Relaxed point defects in LaB3N4 (P-62c)

Each is one defect in a periodic cell, named by the atoms that it adds and removes. Nearby atoms may have rearranged, and its site needn't be the most stable one. Unless it was free, the lattice is the bulk crystal's, which may come from another functional.

One N vacancy (B42La14N55, charge +3), loosely relaxed in r2SCAN:
111
Lattice="-2.1985 3.8079 8.772 6.5955 -3.8079 8.772 2.1985 11.4238 0" pbc="T T T"
B 0.019 -0.008 0.026
N 2.18 6.358 2.192
La 2.184 8.896 2.206
B 2.209 6.365 3.798
B 4.408 10.138 3.805
B 0.003 2.539 4.196
N 1.487 12.702 4.347
N 1.47 -0.002 4.391
N 3.665 1.257 4.393
N 1.452 2.554 4.353
B 2.202 3.831 4.378
N 3.645 3.804 4.376
N 1.469 5.081 4.394
N 3.669 6.356 4.379
B 0.009 7.628 4.384
N 1.462 7.625 4.392
B 4.396 7.618 4.389
N 3.67 8.88 4.392
N 1.475 10.177 4.378
B 2.22 11.415 4.376
B 2.211 1.249 5.007
B 0.017 5.096 4.99
B 4.392 5.082 4.987
B 2.202 8.891 4.994
N 2.174 1.299 6.571
La 4.401 2.548 6.574
N -0.047 5.074 6.579
N 4.389 5.081 6.575
La 6.595 6.334 6.578
La 2.216 6.356 6.576
N 2.194 8.894 6.581
N 6.64 8.873 6.588
La 0.013 10.15 6.573
La 4.389 10.145 6.582
La 0.002 2.532 6.729
B 6.608 1.289 8.144
B 2.207 1.264 8.178
B 0.009 5.067 8.167
B 4.395 5.078 8.166
B 2.193 8.892 8.17
B 6.577 8.881 8.156
B 0.004 12.694 8.183
N 5.883 -2.533 8.813
B 4.38 -0.013 8.78
N 5.861 -0.022 8.802
N 3.68 1.25 8.768
N 1.481 2.536 8.8
N 5.877 2.546 8.756
N -0.727 3.813 8.805
B 2.208 3.804 8.776
N 3.659 3.804 8.773
B 6.601 3.817 8.761
N 1.465 5.068 8.761
N 5.869 5.076 8.769
N -0.745 6.362 8.801
N 3.663 6.356 8.771
N 8.072 6.368 8.776
B 0.003 7.642 8.778
N 1.446 7.614 8.778
B 4.39 7.617 8.765
N 5.855 7.62 8.762
N -0.731 8.89 8.765
N 3.659 8.877 8.77
N 1.471 10.167 8.778
N 5.862 10.152 8.771
B 2.201 11.423 8.785
N 3.659 11.423 8.767
N 1.468 12.687 8.808
B 6.598 -1.27 8.961
B 0.013 2.522 9.427
B 4.411 2.536 9.36
B 2.195 6.342 9.367
B 6.592 6.354 9.365
B 4.379 10.15 9.359
B 0.01 10.174 9.359
N 4.465 2.517 10.945
La 2.219 1.25 10.966
La 6.655 1.37 10.951
N 0.025 2.531 10.986
La 0.092 4.988 10.976
La 4.4 5.081 10.954
N 2.163 6.285 10.964
N 6.568 6.394 10.964
La 2.176 8.876 10.962
La 6.465 8.852 10.963
N 4.38 10.132 10.964
B 4.411 2.536 12.498
B 2.196 6.34 12.561
B 6.595 6.359 12.563
B 4.378 10.152 12.57
B 4.382 -0.014 13.14
N 5.863 -0.018 13.131
N 3.676 1.251 13.124
N 5.88 2.542 13.134
N 3.661 3.807 13.119
N 1.477 2.538 13.174
B 2.201 3.802 13.157
N 5.87 5.078 13.158
N 3.666 6.357 13.156
B 4.391 7.62 13.167
N 5.855 7.624 13.17
N 3.661 8.879 13.16
N 5.862 10.156 13.157
N 3.656 11.421 13.165
B 4.396 5.083 13.738
B 2.198 1.258 13.752
B 6.579 8.889 13.772
La 4.387 2.541 15.196
N 6.645 8.895 15.343
N 4.373 5.04 15.351
N 5.86 7.626 17.533

One N vacancy (B42La14N55, charge -3), loosely relaxed in r2SCAN:
111
Lattice="-2.1985 3.8079 8.772 6.5955 -3.8079 8.772 2.1985 11.4238 0" pbc="T T T"
N 2.169 6.423 2.19
La 2.2 8.908 2.181
B 2.189 6.362 3.783
B 4.396 10.167 3.766
B 0.003 2.536 4.038
B 2.207 3.813 4.216
N 1.459 0.003 4.39
N 3.661 1.271 4.388
N 1.453 2.542 4.444
N -0.731 3.801 4.418
N 3.684 3.794 4.39
N 1.478 5.094 4.373
N 3.672 6.351 4.38
N 1.457 7.621 4.395
B 4.399 7.613 4.38
N 3.666 8.878 4.391
N 1.472 10.161 4.385
B 2.206 11.42 4.407
N 1.47 12.682 4.418
B 2.19 1.271 5.011
B 0.039 5.089 4.985
B 4.409 5.065 4.991
B 2.197 8.882 4.986
N 2.222 1.243 6.596
La 4.391 2.532 6.575
La -0.098 2.6 6.645
N 0.087 5.11 6.576
N 4.411 5.065 6.582
La 2.214 6.339 6.578
La 6.678 6.391 6.576
N 2.196 8.882 6.583
N 6.523 8.927 6.564
La 0.006 10.115 6.589
La 4.373 10.167 6.577
B 6.604 1.276 8.147
B 2.192 1.274 8.174
B 0.016 5.082 8.171
B 4.408 5.078 8.165
B 2.198 8.872 8.185
B 6.571 8.899 8.151
B -0.017 12.676 8.171
N 5.849 -2.538 8.735
B 4.384 0.004 8.742
N 5.843 -0.01 8.722
N -0.75 6.346 8.736
N 3.658 -1.257 8.766
N 3.663 1.266 8.781
N 5.866 2.542 8.766
N 1.471 2.552 8.784
N -0.725 3.828 8.793
B 2.199 3.815 8.791
N 3.66 3.809 8.778
B 6.593 3.804 8.776
N 8.048 3.805 8.769
N 1.473 5.078 8.789
N 5.869 5.071 8.78
N 8.061 6.339 8.766
N 3.684 6.355 8.769
N 1.478 7.602 8.778
B 4.405 7.621 8.778
N 5.863 7.626 8.769
N -0.737 8.896 8.768
N 3.664 8.876 8.782
N 1.464 10.158 8.78
B 2.191 11.425 8.784
N 3.649 11.424 8.79
N 1.459 12.689 8.783
B -0.001 7.62 8.916
B 6.579 -1.282 9.136
B 4.407 2.529 9.388
B 0.001 2.564 9.411
B 2.219 6.343 9.373
B 6.606 6.353 9.372
B 4.391 10.144 9.394
B -0.017 10.166 9.373
La 6.746 1.147 10.96
La 2.201 1.263 10.969
N -0.008 2.512 10.969
N 4.377 2.525 10.958
La 4.413 5.065 10.96
La -0.076 5.283 10.963
N 2.26 6.299 10.968
N 6.605 6.387 10.963
La 2.087 8.8 10.97
La 6.676 8.942 10.959
N 4.445 10.14 10.967
B 4.4 2.524 12.518
B 4.405 10.135 12.544
B 2.216 6.343 12.566
B 6.6 6.352 12.552
N 3.648 1.266 13.142
N 5.876 2.535 13.135
N 1.463 2.555 13.139
B 2.193 3.816 13.142
N 3.655 3.808 13.141
B 6.597 3.801 13.146
N 5.869 5.065 13.139
N 3.657 11.42 13.147
N 3.681 6.349 13.164
B 4.402 7.615 13.153
N 5.858 7.61 13.152
N 3.672 8.872 13.155
N 5.87 10.138 13.166
B 4.389 -0.004 13.29
B 2.18 1.284 13.742
B 4.399 5.068 13.761
B 6.577 8.865 13.774
La 4.387 2.429 15.285
N 4.418 5.081 15.339
N 6.582 8.816 15.356
B 4.403 -0.002 17.41

One N vacancy (B42La14N55, charge +1), loosely relaxed in r2SCAN:
111
Lattice="-2.1985 3.8079 8.772 6.5955 -3.8079 8.772 2.1985 11.4238 0" pbc="T T T"
N 2.172 6.317 2.192
La 2.188 8.883 2.198
B 2.197 6.348 3.788
B 4.401 10.156 3.789
B 0.004 2.539 4.008
N 1.463 0 4.401
N 3.663 1.261 4.386
N 1.466 2.553 4.401
B 2.203 3.821 4.402
N 3.653 3.806 4.388
N 1.47 5.074 4.4
N 3.669 6.355 4.377
B 0.005 7.619 4.375
N 1.461 7.618 4.385
B 4.397 7.617 4.381
N 3.669 8.88 4.382
N 1.474 10.168 4.386
B 2.209 11.418 4.4
N 1.481 12.691 4.4
B 2.207 1.259 5.004
B 0.009 5.088 4.993
B 4.397 5.08 4.985
B 2.201 8.886 4.988
N 2.191 1.278 6.585
La 4.403 2.542 6.576
N -0.017 5.075 6.577
N 4.392 5.079 6.58
La 6.591 6.34 6.581
La 2.21 6.352 6.579
N 2.199 8.888 6.58
N 6.602 8.879 6.573
La 4.391 10.147 6.578
La 0.005 10.15 6.571
La 0.002 2.531 6.653
B 6.6 1.281 8.146
B 2.203 1.267 8.179
B 0.008 5.073 8.162
B 4.396 5.078 8.175
B 2.198 8.889 8.172
B 6.585 8.882 8.154
B 0 12.691 8.18
N 5.878 -2.543 8.758
N 3.668 -1.265 8.759
B 4.389 -0.004 8.757
N 5.855 -0.01 8.754
N 3.674 1.258 8.769
N 1.475 2.543 8.79
N 5.874 2.542 8.765
B -2.188 3.802 8.766
N -0.734 3.811 8.776
B 2.201 3.809 8.785
N 3.658 3.807 8.779
B 6.6 3.809 8.776
N 8.057 3.81 8.774
N 1.464 5.07 8.774
N 5.868 5.071 8.78
N -0.732 6.362 8.76
N 3.668 6.356 8.779
N 8.069 6.36 8.772
B 0.005 7.63 8.757
N 1.454 7.615 8.772
B 4.398 7.618 8.778
N 5.858 7.621 8.771
N -0.731 8.883 8.754
N 3.665 8.878 8.775
N 1.471 10.164 8.78
B 2.201 11.424 8.785
N 3.659 11.423 8.781
N 1.469 12.688 8.795
B 6.599 -1.269 9.15
B 0.006 2.541 9.402
B 4.409 2.533 9.372
B 2.193 6.344 9.378
B 6.597 6.355 9.376
B 4.399 10.147 9.371
B -0.001 10.156 9.37
La 6.623 1.222 10.957
La 2.206 1.266 10.965
N 4.431 2.509 10.955
N -0.005 2.564 10.974
La -0.037 5.079 10.968
La 4.397 5.081 10.96
N 2.164 6.328 10.965
N 6.604 6.378 10.964
La 2.198 8.877 10.963
La 6.622 8.918 10.96
N 4.429 10.134 10.965
B 4.408 2.533 12.523
B 2.193 6.342 12.554
B 6.598 6.357 12.552
B 4.397 10.15 12.559
N 3.672 1.258 13.146
N 5.875 2.541 13.143
B 2.197 3.807 13.147
N 3.658 3.807 13.132
N 5.869 5.073 13.145
N 3.669 6.358 13.147
B 4.389 -0.005 13.167
N 5.856 -0.01 13.167
N 1.472 2.544 13.157
B 4.398 7.621 13.154
N 5.858 7.623 13.159
N 3.666 8.881 13.158
N 5.865 10.16 13.173
N 3.656 11.422 13.151
B 4.397 5.082 13.74
B 2.194 1.266 13.751
B 6.586 8.885 13.775
La 4.394 2.541 15.276
N 4.39 5.066 15.337
N 6.609 8.888 15.356

One N vacancy (B42La14N55, charge -1), loosely relaxed in r2SCAN:
111
Lattice="-2.1985 3.8079 8.772 6.5955 -3.8079 8.772 2.1985 11.4238 0" pbc="T T T"
B 2.197 11.409 0.393
N -0.015 2.644 2.197
N 2.212 6.342 2.184
La 2.172 9.039 2.161
B 0.007 2.556 3.802
B 2.202 6.359 3.756
B 4.424 10.136 3.8
B 2.201 11.422 4.326
N 1.468 -0.014 4.36
N 3.662 1.253 4.369
N 1.468 2.546 4.382
N -0.736 3.818 4.422
B 2.197 3.805 4.371
N 3.656 3.805 4.374
N 1.472 5.075 4.379
N 3.674 6.355 4.374
B 0.003 7.619 4.39
N 1.459 7.623 4.371
B 4.405 7.614 4.371
N 3.677 8.877 4.385
N 1.458 10.162 4.383
N 1.485 12.698 4.396
B 2.193 1.266 4.949
B 0.01 5.087 4.975
B 4.402 5.074 4.975
B 2.197 8.89 4.965
N 2.17 1.27 6.575
La 4.384 2.54 6.555
La -0.032 2.564 6.641
N 0.027 5.096 6.584
N 4.391 5.078 6.57
La 2.241 6.373 6.558
La 6.629 6.356 6.589
N 2.202 8.894 6.57
N 6.588 8.875 6.579
La -0.002 10.158 6.577
La 4.4 10.155 6.579
B 0.075 5.232 8.059
B 2.191 1.26 8.159
B 6.585 1.272 8.161
B 4.388 5.077 8.16
B 2.2 8.888 8.166
B 6.614 8.878 8.177
B -0.022 12.705 8.183
N 1.449 5.073 8.743
N 5.881 -2.533 8.792
N 3.673 -1.265 8.769
B 4.39 -0.001 8.761
N 5.843 0.011 8.76
N 3.66 1.266 8.752
N 1.447 2.547 8.789
N 5.853 2.549 8.756
B 2.182 3.809 8.77
N 3.636 3.806 8.763
B 6.587 3.808 8.761
N 8.042 3.81 8.772
N 5.852 5.063 8.754
N 8.047 6.342 8.759
N -0.734 6.363 8.751
N 3.662 6.352 8.764
B -0.001 7.632 8.773
N 1.455 7.623 8.764
B 4.4 7.613 8.769
N 5.857 7.61 8.774
N -0.734 8.887 8.765
N 3.671 8.875 8.763
N 1.468 10.165 8.763
B 2.201 11.414 8.77
N 3.658 11.419 8.774
N 1.473 12.69 8.786
B 6.561 -1.255 9.375
B 4.39 2.538 9.358
B 6.581 6.325 9.363
B 2.188 6.354 9.39
B 4.409 10.137 9.386
B -0.004 10.17 9.384
B 0.075 2.386 9.495
La -0.157 4.958 10.862
N 2.189 6.349 10.948
La 2.27 1.232 10.979
La 6.608 1.29 10.956
N 0.118 2.469 10.972
N 4.404 2.529 10.962
La 4.377 5.069 10.966
N 6.514 6.293 10.968
La 6.72 8.827 10.952
La 2.201 8.88 10.967
N 4.398 10.127 10.962
B 2.181 6.335 12.525
B 4.411 10.139 12.547
B 4.402 2.539 12.57
B 6.577 6.334 12.562
N 3.665 6.347 13.147
N 3.665 11.42 13.146
B 4.405 -0.003 13.168
N 3.676 1.261 13.167
N 1.478 2.539 13.177
N 5.87 2.549 13.168
B 2.197 3.805 13.157
N 3.657 3.803 13.158
N 5.862 5.065 13.177
B 4.398 7.611 13.153
N 5.856 7.613 13.161
N 3.674 8.874 13.161
N 5.881 10.158 13.152
B 2.2 1.262 13.762
B 4.393 5.071 13.762
B 6.61 8.884 13.751
N 4.382 5.069 15.349
La 4.364 2.504 15.38
N 6.616 8.875 15.354

One N vacancy (B42La14N55, charge +2, atomic moments summing to 0.5 μB), loosely relaxed in r2SCAN:
111
Lattice="-2.1985 3.8079 8.772 6.5955 -3.8079 8.772 2.1985 11.4238 0" pbc="T T T"
N 2.169 6.33 2.192
La 2.183 8.887 2.203
B 2.201 6.355 3.792
B 4.404 10.148 3.797
B 0.004 2.539 4.119
N 1.467 0 4.399
N 3.663 1.26 4.389
N 1.459 2.554 4.394
N -0.737 3.793 4.388
B 2.203 3.826 4.397
N 3.649 3.806 4.382
N 1.469 5.076 4.399
N 3.668 6.355 4.376
B 0.007 7.623 4.376
N 1.461 7.621 4.388
B 4.396 7.617 4.382
N 3.669 8.88 4.385
N 1.475 10.173 4.382
B 2.216 11.416 4.393
N 1.485 12.696 4.389
B 2.209 1.254 5.011
B 0.013 5.091 4.994
B 4.394 5.082 4.986
B 2.201 8.888 4.99
N 2.186 1.285 6.583
La 4.404 2.548 6.573
N -0.03 5.075 6.578
N 4.389 5.081 6.578
La 6.589 6.336 6.581
La 2.213 6.358 6.576
N 2.195 8.892 6.581
N 6.619 8.875 6.576
La 0.007 10.15 6.572
La 4.389 10.143 6.579
La 0.005 2.532 6.698
B 6.603 1.284 8.141
B 2.206 1.264 8.181
B 0.009 5.072 8.163
B 4.395 5.079 8.171
B 2.196 8.891 8.172
B 6.581 8.881 8.151
B 0.001 12.692 8.184
N 5.881 -2.538 8.77
N 3.666 -1.269 8.762
B 4.385 -0.009 8.762
N 5.858 -0.017 8.763
N 3.677 1.253 8.769
N 1.479 2.54 8.797
N 5.875 2.542 8.76
B -2.184 3.801 8.777
N -0.73 3.813 8.79
B 2.204 3.808 8.782
N 3.659 3.805 8.777
B 6.6 3.812 8.77
N 8.057 3.814 8.77
N 1.464 5.07 8.768
N 5.869 5.073 8.776
N -0.739 6.364 8.768
N 3.665 6.356 8.777
N 8.071 6.364 8.776
B 0.003 7.637 8.762
N 1.449 7.615 8.775
B 4.394 7.618 8.774
N 5.857 7.622 8.768
N -0.732 8.886 8.757
N 3.662 8.878 8.773
N 1.47 10.165 8.781
B 2.201 11.423 8.788
N 3.659 11.422 8.778
N 1.468 12.687 8.806
B 6.598 -1.27 9.039
B 0.01 2.533 9.418
B 4.41 2.534 9.367
B 2.193 6.343 9.373
B 6.595 6.356 9.372
B 4.391 10.148 9.367
B 0.002 10.164 9.366
N 4.449 2.51 10.949
La 2.213 1.254 10.966
La 6.639 1.283 10.955
N 0.008 2.558 10.981
La 0.014 5.049 10.972
La 4.402 5.083 10.957
N 2.159 6.308 10.965
N 6.59 6.391 10.965
La 2.188 8.877 10.964
La 6.558 8.891 10.963
N 4.415 10.129 10.965
B 4.411 2.533 12.506
B 2.194 6.341 12.557
B 6.597 6.359 12.557
B 4.39 10.15 12.564
N 3.674 1.254 13.133
N 5.879 2.54 13.135
B 2.198 3.805 13.148
N 3.659 3.808 13.121
N 5.87 5.075 13.149
N 3.668 6.358 13.148
B 4.385 -0.011 13.157
N 1.475 2.541 13.163
B 4.395 7.621 13.158
N 5.857 7.624 13.165
N 3.663 8.88 13.16
N 5.865 10.158 13.169
N 3.656 11.421 13.155
B 4.397 5.083 13.737
B 2.194 1.261 13.75
B 6.583 8.887 13.778
La 4.392 2.542 15.229
N 4.382 5.055 15.339
N 6.626 8.891 15.354

One La vacancy (B42La13N56, charge -3), loosely relaxed in r2SCAN:
111
Lattice="-2.1985 3.8079 8.772 6.5955 -3.8079 8.772 2.1985 11.4238 0" pbc="T T T"
B 0.017 0.009 0.113
N 2.191 6.39 2.166
La 2.205 8.859 2.191
B -0.048 2.545 3.645
B 4.406 10.095 3.688
B 2.202 6.34 3.773
N 1.479 2.537 4.032
N 1.462 0.001 4.075
B 2.201 1.267 4.061
B 2.204 3.788 4.206
N 3.654 3.794 4.326
N 1.483 5.052 4.277
B 2.216 11.431 4.269
N 1.489 12.683 4.348
N 3.664 6.353 4.405
N 1.461 7.602 4.393
B 4.395 7.618 4.43
N 1.483 10.16 4.387
N 3.673 8.88 4.475
B 0.014 5.064 4.906
B 4.382 5.052 4.983
B 2.205 8.871 5.013
N 0.039 5.085 6.404
La 4.283 2.461 6.526
La 4.391 10.301 6.532
La 0.088 2.602 6.576
N 4.373 4.997 6.556
La 2.095 6.269 6.617
La 6.598 6.349 6.572
N 2.148 8.872 6.591
N 6.602 8.92 6.576
La -0.001 10.162 6.57
N 2.154 1.315 6.774
B 6.594 1.259 8.13
B 4.379 5.061 8.138
B 0.023 12.71 8.142
B 2.188 8.875 8.161
B 6.604 8.895 8.152
B 2.181 1.294 8.271
N 5.863 -0.005 8.702
N 5.856 2.554 8.73
B 6.594 3.808 8.733
N 5.869 5.072 8.74
N 3.661 6.348 8.696
B 4.391 7.608 8.724
N 5.855 7.612 8.743
N 3.674 8.879 8.738
N 1.479 12.701 8.715
N 5.877 -2.55 8.783
N 3.664 -1.256 8.756
B 4.407 0.002 8.768
N 3.682 1.257 8.834
N 3.64 3.81 8.764
N 8.077 6.357 8.758
N 1.451 7.613 8.814
N -0.729 8.872 8.758
N 1.462 10.166 8.751
B 2.192 11.432 8.776
N 1.466 2.571 8.921
B 2.18 3.822 8.936
B 0.001 7.604 8.887
N 3.641 11.416 8.852
N -0.745 3.818 9.123
B 0 5.08 9.1
N 1.463 5.076 9.113
N -0.722 6.355 9.084
B 4.393 2.547 9.364
B 6.602 6.343 9.354
B 4.395 10.146 9.362
B -0.004 10.158 9.353
B 6.547 -1.261 9.465
B 0.012 2.497 9.517
B 2.236 6.387 9.481
N 6.215 -1.126 10.933
La 6.562 1.272 10.924
La 2.248 1.216 10.998
N 4.394 2.57 10.958
La 4.423 5.105 10.959
N 6.595 6.324 10.952
N 2.548 6.601 10.957
La 6.541 8.85 10.957
La 2.217 8.957 10.962
N 4.414 10.12 10.98
N 2.225 13.527 10.994
B 2.243 6.382 12.436
B 4.402 2.559 12.551
B 6.604 6.342 12.559
B 4.404 10.141 12.574
N 1.471 5.063 12.829
B 2.193 3.814 13.042
B 4.416 -0.001 13.149
N 5.86 -0.009 13.118
N 1.472 2.556 13.135
N 5.871 2.561 13.079
B 6.6 3.808 13.129
N 3.688 1.269 13.176
N 3.654 3.814 13.166
N 5.878 5.074 13.153
N 3.666 6.346 13.208
B 4.396 7.603 13.178
N 5.859 7.612 13.157
N 3.673 8.87 13.174
N 5.874 10.163 13.158
N 3.66 11.42 13.18
B 2.21 1.292 13.779
B 4.396 5.075 13.772
B 6.623 8.891 13.75
N 4.439 5.049 15.34
N 6.603 8.913 15.326
La 4.52 2.468 15.391
N 5.853 7.619 17.508

One B vacancy (B41La14N56, charge -3), loosely relaxed in r2SCAN:
111
Lattice="-2.1985 3.8079 8.772 6.5955 -3.8079 8.772 2.1985 11.4238 0" pbc="T T T"
N 2.209 6.307 2.188
La 2.19 8.866 2.195
N 0.005 2.526 2.427
B 2.186 6.324 3.77
B 4.39 10.181 3.767
B -0.007 2.54 3.91
N 1.452 0.017 4.391
N 3.664 1.272 4.386
B 2.203 3.809 4.426
N 3.665 3.812 4.4
N 1.469 5.058 4.352
N 3.664 6.348 4.393
N 1.46 7.605 4.382
B 4.397 7.61 4.373
N 3.671 8.877 4.379
N 1.474 10.152 4.376
B 2.195 11.422 4.424
N 1.48 2.559 4.506
N -0.762 3.813 4.483
N 1.466 12.666 4.504
B 2.209 1.279 4.998
B 0.012 5.064 4.999
B 4.404 5.076 4.992
B 2.201 8.873 4.979
N 6.402 8.858 6.515
N 2.231 1.244 6.613
La -0.007 2.516 6.622
La 4.406 2.509 6.596
N 0.149 4.958 6.553
N 4.398 5.07 6.591
La 2.182 6.345 6.592
La 6.604 6.365 6.591
N 2.192 8.868 6.576
La 0.019 10.169 6.571
La 4.374 10.165 6.576
B 6.561 1.32 8.104
B 0.071 5.095 8.116
B 6.569 8.83 8.092
B 2.193 1.28 8.205
B 4.4 5.075 8.184
B 2.221 8.885 8.189
B -0.022 12.671 8.196
N 5.801 -2.691 8.491
N 5.765 0.127 8.494
N -0.579 6.369 8.531
N 3.669 -1.259 8.733
B 4.39 0.037 8.692
B 0.037 7.607 8.697
N -0.726 8.878 8.744
N 3.616 1.292 8.84
N 1.458 2.556 8.792
N 5.856 2.571 8.78
N -0.746 3.81 8.752
B 2.207 3.808 8.796
N 3.661 3.81 8.792
B 6.59 3.811 8.791
N 8.047 3.788 8.789
N 1.504 5.066 8.791
N 5.863 5.069 8.788
N 3.67 6.348 8.79
N 8.064 6.288 8.831
B 4.394 7.608 8.782
N 5.834 7.595 8.769
N 1.513 7.652 8.815
N 3.684 8.883 8.773
N 1.477 10.16 8.776
B 2.198 11.422 8.794
N 3.651 11.428 8.802
N 1.463 12.678 8.79
B 4.388 2.543 9.398
B -0.02 2.565 9.39
B 6.593 6.337 9.387
B 2.207 6.356 9.389
B -0.012 10.127 9.371
B 4.43 10.152 9.372
La 6.586 1.093 10.881
La -0.149 5.171 10.879
La 6.754 8.97 10.867
La 2.208 1.277 10.977
N 4.398 2.531 10.998
N -0.042 2.556 10.965
La 4.393 5.063 10.98
N 6.597 6.346 10.968
N 2.174 6.355 10.972
La 2.221 8.882 10.97
N 4.452 10.13 10.96
B 6.595 6.353 12.539
B 4.418 10.147 12.543
B 4.404 2.535 12.62
B 2.19 6.35 12.551
N 1.463 2.56 13.122
N 5.873 5.065 13.126
N 3.669 6.362 13.117
B 4.402 7.619 13.142
N 5.856 7.619 13.148
N 3.651 11.418 13.112
B 4.391 0.008 13.209
N 3.655 1.265 13.19
N 5.873 2.538 13.187
B 2.197 3.818 13.155
N 3.652 3.817 13.19
B 6.593 3.794 13.153
N 3.676 8.883 13.164
N 5.87 10.162 13.171
B 2.167 1.274 13.751
B 4.41 5.102 13.755
B 6.582 8.878 13.766
N 4.467 5.258 15.294
N 6.532 8.892 15.378
La 4.405 2.536 15.528
B 6.566 11.395 17.467

One B vacancy (B41La14N56, charge -2, atomic moments summing to 0.8 μB), loosely relaxed in r2SCAN:
111
Lattice="-2.1985 3.8079 8.772 6.5955 -3.8079 8.772 2.1985 11.4238 0" pbc="T T T"
N 2.204 6.303 2.191
La 2.184 8.864 2.195
N 0.01 2.534 2.429
B 2.186 6.324 3.774
B 4.391 10.172 3.767
B 0.002 2.538 3.912
N 1.454 0.011 4.392
N 3.665 1.269 4.387
B 2.205 3.808 4.43
N 3.666 3.814 4.394
N 1.467 5.06 4.38
N 3.665 6.35 4.391
N 1.46 7.605 4.381
B 4.397 7.612 4.373
N 3.67 8.877 4.384
N 1.474 10.15 4.376
B 2.196 11.418 4.425
N 1.484 2.557 4.516
N -0.759 3.812 4.491
N 1.47 12.665 4.506
B 2.209 1.274 5.009
B -0.001 5.074 4.997
B 4.405 5.079 4.988
B 2.2 8.874 4.98
N 6.438 8.886 6.512
N 2.23 1.238 6.614
La -0.009 2.513 6.62
La 4.406 2.523 6.586
N 0.079 5.037 6.577
N 4.402 5.075 6.588
La 2.198 6.349 6.586
La 6.61 6.373 6.591
N 2.19 8.87 6.577
La 0.019 10.176 6.568
La 4.376 10.162 6.575
B 6.562 1.32 8.107
B 0.024 5.047 8.121
B 6.581 8.839 8.089
B 2.203 1.269 8.196
B 4.396 5.076 8.18
B 2.21 8.888 8.174
B -0.021 12.671 8.199
N 5.833 -2.681 8.477
N 5.801 0.115 8.533
N -0.594 6.374 8.636
N 3.682 -1.265 8.739
B 4.408 0.02 8.705
B 0.009 7.643 8.736
N -0.733 8.892 8.75
N 3.639 1.283 8.819
N 1.465 2.547 8.793
N 5.851 2.575 8.77
N -0.74 3.799 8.752
B 2.197 3.803 8.792
N 3.652 3.812 8.784
B 6.588 3.815 8.786
N 8.046 3.792 8.791
N 1.481 5.067 8.784
N 5.86 5.073 8.784
N 3.663 6.349 8.787
N 8.066 6.293 8.827
N 1.483 7.637 8.791
B 4.393 7.608 8.776
N 5.84 7.597 8.761
N 3.678 8.878 8.769
N 1.475 10.159 8.775
B 2.203 11.419 8.79
N 3.659 11.422 8.799
N 1.467 12.675 8.787
B 4.39 2.541 9.394
B -0.013 2.55 9.394
B 2.193 6.35 9.391
B 6.595 6.338 9.386
B -0.012 10.138 9.376
B 4.431 10.146 9.375
La 6.586 1.101 10.901
La -0.142 5.146 10.922
La 6.761 8.957 10.881
La 2.208 1.274 10.975
N 4.395 2.535 10.988
N -0.043 2.553 10.964
La 4.398 5.07 10.974
N 2.17 6.36 10.966
N 6.597 6.356 10.967
La 2.221 8.884 10.97
N 4.459 10.133 10.959
B 2.189 6.349 12.549
B 6.594 6.354 12.538
B 4.42 10.146 12.543
B 4.403 2.535 12.597
N 1.464 2.557 13.117
B 2.197 3.814 13.148
B 6.594 3.799 13.148
N 5.872 5.066 13.128
N 3.668 6.362 13.119
B 4.402 7.62 13.14
N 5.856 7.621 13.146
N 3.653 11.419 13.112
B 4.392 0.005 13.201
N 3.657 1.263 13.171
N 5.872 2.541 13.173
N 3.653 3.816 13.176
N 3.676 8.884 13.162
N 5.876 10.159 13.164
B 2.172 1.274 13.74
B 4.408 5.098 13.75
B 6.586 8.878 13.765
N 4.466 5.22 15.297
N 6.541 8.89 15.38
La 4.393 2.538 15.467
B 6.57 11.39 17.463
